Relaxed surfaces of CaI2 (P-3m1)

Miller indices refer to the conventional cell with roughly a = 4.4 Å, c = 6.8 Å. A slab's termination, or an adsorbate's site, needn't be the most stable one. Unless it was free, the lattice is the bulk crystal's, which may come from another functional.

A (0001) slab (2 Ca and 4 I atoms), relaxed in r2SCAN+rVV10:
6
Lattice="4.407 0 0 -2.2035 3.8166 0 0 0 25.356" pbc="T T F"
I 2.203 1.272 7.342
Ca 0 0 9.143
I 0 2.544 10.944
I 2.203 1.272 14.412
Ca 0 0 16.213
I 0 2.544 18.014

A (0001) slab (3 Ca and 6 I atoms), relaxed in r2SCAN+rVV10 with the first 3 atoms held:
9
Lattice="4.407 0 0 -2.2035 3.8166 0 0 0 32.1505" pbc="T T F"
I 2.203 1.272 14.304
Ca 0 0 16.075
I 0 2.544 17.846
I 2.203 1.272 7.244
Ca 0 0 9.044
I 0 2.544 10.846
I 2.203 1.272 21.304
Ca 0 0 23.106
I 0 2.544 24.907
